Relaxed point defects in AsGaO4 (C2221)

Each is one defect in a periodic cell, named by the atoms that it adds and removes. Nearby atoms may have rearranged, and its site needn't be the most stable one. Unless it was free, the lattice is the bulk crystal's, which may come from another functional.

One interstitial He atom (As8Ga8HeO32), relaxed in r2SCAN with the lattice free:
49
Lattice="7.0683 7.0907 -0.0048 -7.0683 7.0907 -0.0048 -7.0683 -0.0049 7.2359" pbc="T T T"
As -4.867 7.091 -0.005
As 2.356 7.091 -0.005
As -1.219 10.641 0.061
O -0.251 2.199 0.25
O -3.892 5.729 0.174
O 3.329 5.744 0.276
O -0.235 9.294 0.283
O -2.179 3.729 1.291
O -5.756 7.209 1.419
O 1.467 7.28 1.413
O -2.059 10.848 1.505
Ga -3.595 4.804 1.72
Ga 0.035 8.347 1.825
Ga -7.124 8.366 1.813
Ga -3.512 11.919 1.841
O -4.961 3.673 2.188
O -1.381 7.237 2.185
O -8.584 7.336 2.22
O -4.939 10.822 2.194
O -3.36 5.774 3.252
O -6.805 9.285 3.361
O 0.259 9.27 3.391
O -3.285 12.819 3.418
As -5.844 3.543 3.616
He -2.019 3.543 3.616
As -2.342 7.076 3.557
As -5.827 10.634 3.611
As -9.41 7.101 3.669
O -6.81 4.907 3.835
O -3.285 8.448 3.803
O 0.264 4.891 3.865
O -3.36 1.312 3.979
O -4.961 3.413 5.043
O -1.516 6.84 5.006
O -8.449 6.94 5.041
O -4.939 10.445 5.027
Ga -7.033 5.829 5.401
Ga -0.056 5.81 5.413
Ga -3.512 9.348 5.38
Ga -3.595 2.282 5.511
O -2.059 10.419 5.717
O -5.602 6.897 5.814
O -5.756 14.058 5.803
O -9.247 10.448 5.936
O -7.304 4.882 6.943
O -3.739 8.432 6.95
O -7.32 11.977 6.977
O -10.961 8.448 7.053
As -8.288 3.535 7.165
